Relaxed structures: Ru(0001) on VN(110) (rock salt structure)

The metal film is strained to fit the substrate, and the learned potential PET-MAD placed it. DFT then relaxed the substrate's upper half and the film's two nearest planes, with the rest of the film rigid.

The substrate's slab alone (42 N and 42 V atoms), relaxed in r2SCAN+rVV10:
84
Lattice="-5.788 4.0927 0 -8.682 -8.1855 0 0 0 26.6697" pbc="T T F"
N -13.018 -4.092 5.5
N -10.124 -4.092 5.5
N -7.23 -4.091 5.5
N -10.124 0.001 5.5
N -7.23 0.001 5.5
N -4.336 0.001 5.5
N -1.442 0.001 5.5
V -10.125 -6.138 5.753
V -7.231 -6.138 5.753
V -10.125 -2.046 5.753
V -7.231 -2.046 5.753
V -4.337 -2.046 5.753
V -7.231 2.047 5.753
V -4.337 2.047 5.753
V -14.462 -4.096 6.801
V -11.568 -4.096 6.801
V -8.674 -4.096 6.801
V -5.78 -4.096 6.801
V -8.674 -0.004 6.801
V -5.78 -0.004 6.801
V -2.886 -0.004 6.801
N -8.679 -6.143 6.971
N -11.573 -2.05 6.971
N -8.679 -2.05 6.971
N -5.785 -2.05 6.971
N -2.891 -2.05 6.971
N -5.785 2.043 6.971
N -2.891 2.043 6.971
V -10.129 -6.139 8.432
V -7.235 -6.139 8.432
N -13.023 -4.093 8.432
N -10.129 -4.093 8.432
N -7.235 -4.093 8.432
N -4.341 -4.093 8.432
V -10.129 -2.046 8.432
V -7.235 -2.046 8.432
V -4.341 -2.046 8.432
N -7.235 0 8.432
N -4.341 0 8.432
N -1.447 0 8.432
V -7.235 2.046 8.432
V -4.341 2.046 8.432
V -11.581 -4.164 9.8
V -5.783 -4.13 9.799
V -8.685 -3.973 9.802
V -8.682 -0.126 9.796
V -5.788 0.09 9.797
V -2.912 0.127 9.808
V -5.763 3.969 9.803
N -11.582 -6.116 9.926
N -8.697 -6.14 9.855
N -11.563 -2.075 9.902
N -8.684 -2.05 9.925
N -5.805 -2.035 9.889
N -2.876 -2.047 9.857
N -5.781 2.031 9.925
N -13.036 -4.143 11.328
N -10.12 -4.066 11.318
N -7.238 -4.093 11.305
N -10.125 -0.009 11.305
N -7.241 -0.022 11.31
N -4.333 0.047 11.32
N -1.445 0.001 11.298
V -7.315 -6.175 11.399
V -4.284 -2.022 11.389
V -10.034 -6.124 11.462
V -7.325 2.035 11.465
V -7.201 -2.066 11.586
V -10.146 -2.029 11.615
V -4.341 2.045 11.713
V -5.791 -4.089 12.53
V -11.571 -3.972 12.539
V -5.79 -0.147 12.537
V -2.869 -0.138 12.549
V -8.684 0.214 12.547
V -8.711 -8.05 12.556
V -8.672 -4.318 12.556
N -8.676 -2.045 12.719
N -11.528 -6.133 12.766
N -5.743 -2.089 12.845
N -11.623 -2.013 12.837
N -5.833 2.036 12.758
N -8.67 -6.175 12.944
N -2.912 -2.016 12.929

The substrate's slab alone (42 N and 42 V atoms), relaxed in r2SCAN+rVV10:
84
Lattice="-5.788 4.0927 0 -8.682 -8.1855 0 0 0 26.6697" pbc="T T F"
N -13.018 -4.092 5.5
N -10.124 -4.092 5.5
N -7.23 -4.091 5.5
N -10.124 0.001 5.5
N -7.23 0.001 5.5
N -4.336 0.001 5.5
N -1.442 0.001 5.5
V -10.125 -6.138 5.753
V -7.231 -6.138 5.753
V -10.125 -2.046 5.753
V -7.231 -2.046 5.753
V -4.337 -2.046 5.753
V -7.231 2.047 5.753
V -4.337 2.047 5.753
V -14.462 -4.096 6.801
V -11.568 -4.096 6.801
V -8.674 -4.096 6.801
V -5.78 -4.096 6.801
V -8.674 -0.004 6.801
V -5.78 -0.004 6.801
V -2.886 -0.004 6.801
N -8.679 -6.143 6.971
N -11.573 -2.05 6.971
N -8.679 -2.05 6.971
N -5.785 -2.05 6.971
N -2.891 -2.05 6.971
N -5.785 2.043 6.971
N -2.891 2.043 6.971
V -10.129 -6.139 8.432
V -7.235 -6.139 8.432
N -13.023 -4.093 8.432
N -10.129 -4.093 8.432
N -7.235 -4.093 8.432
N -4.341 -4.093 8.432
V -10.129 -2.046 8.432
V -7.235 -2.046 8.432
V -4.341 -2.046 8.432
N -7.235 0 8.432
N -4.341 0 8.432
N -1.447 0 8.432
V -7.235 2.046 8.432
V -4.341 2.046 8.432
V -11.575 -4.099 9.808
V -8.68 -4.099 9.808
V -5.788 -4.099 9.808
V -8.679 -0.006 9.808
V -5.789 -0.007 9.808
V -2.891 -0.006 9.808
V -5.788 4.086 9.808
N -8.683 -6.144 9.898
N -11.577 -2.051 9.898
N -8.683 -2.051 9.898
N -5.789 -2.051 9.898
N -2.895 -2.051 9.898
N -5.789 2.042 9.898
N -2.895 2.042 9.898
N -13.025 -4.097 11.312
N -10.131 -4.097 11.312
N -7.237 -4.097 11.313
N -10.131 -0.004 11.312
N -7.237 -0.004 11.314
N -4.343 -0.004 11.311
N -1.449 -0.004 11.314
V -10.135 -6.143 11.513
V -7.24 -6.143 11.513
V -10.135 -2.05 11.513
V -7.24 -2.05 11.513
V -4.346 -2.05 11.513
V -7.241 2.043 11.513
V -4.346 2.043 11.513
V -11.579 -4.096 12.534
V -8.686 -4.096 12.534
V -5.791 -4.096 12.534
V -8.686 -0.003 12.534
V -5.791 -0.003 12.534
V -2.898 -0.003 12.534
V -0.003 -0.003 12.534
N -8.686 -6.142 12.807
N -11.58 -2.049 12.807
N -8.686 -2.049 12.807
N -5.792 -2.049 12.807
N -2.898 -2.049 12.807
N -5.792 2.044 12.807
N -2.898 2.044 12.807

The strained film alone (52 Ru atoms), relaxed in r2SCAN+rVV10:
52
Lattice="-5.788 4.0927 0 -8.682 -8.1855 0 0 0 26.6697" pbc="T T F"
Ru -7.806 -7.208 15.201
Ru -12.036 -5.319 15.201
Ru -9.364 -5.005 15.201
Ru -6.693 -4.69 15.201
Ru -10.922 -2.801 15.201
Ru -8.251 -2.486 15.201
Ru -5.58 -2.171 15.201
Ru -2.908 -1.856 15.201
Ru -9.809 -0.282 15.201
Ru -7.138 0.033 15.201
Ru -4.467 0.347 15.201
Ru -1.795 0.662 15.201
Ru -6.025 2.551 15.201
Ru -9.229 -6.571 17.244
Ru -13.459 -4.682 17.244
Ru -10.787 -4.367 17.244
Ru -8.116 -4.052 17.244
Ru -5.444 -3.737 17.244
Ru -12.346 -2.163 17.244
Ru -9.674 -1.848 17.244
Ru -7.003 -1.534 17.244
Ru -4.331 -1.219 17.244
Ru -1.66 -0.904 17.244
Ru -8.561 0.67 17.244
Ru -5.89 0.985 17.244
Ru -3.218 1.3 17.244
Ru -7.801 -7.209 19.359
Ru -12.031 -5.32 19.359
Ru -9.36 -5.005 19.359
Ru -6.688 -4.69 19.359
Ru -10.918 -2.801 19.359
Ru -8.246 -2.486 19.359
Ru -5.575 -2.171 19.359
Ru -2.904 -1.857 19.359
Ru -9.805 -0.282 19.359
Ru -7.133 0.032 19.359
Ru -4.462 0.347 19.359
Ru -1.79 0.662 19.359
Ru -6.02 2.551 19.359
Ru -9.211 -6.579 21.487
Ru -13.441 -4.69 21.487
Ru -10.769 -4.375 21.487
Ru -8.098 -4.06 21.487
Ru -5.427 -3.746 21.487
Ru -12.328 -2.171 21.487
Ru -9.656 -1.857 21.487
Ru -6.985 -1.542 21.487
Ru -4.314 -1.227 21.487
Ru -1.642 -0.912 21.487
Ru -8.543 0.662 21.487
Ru -5.872 0.977 21.487
Ru -3.201 1.292 21.487
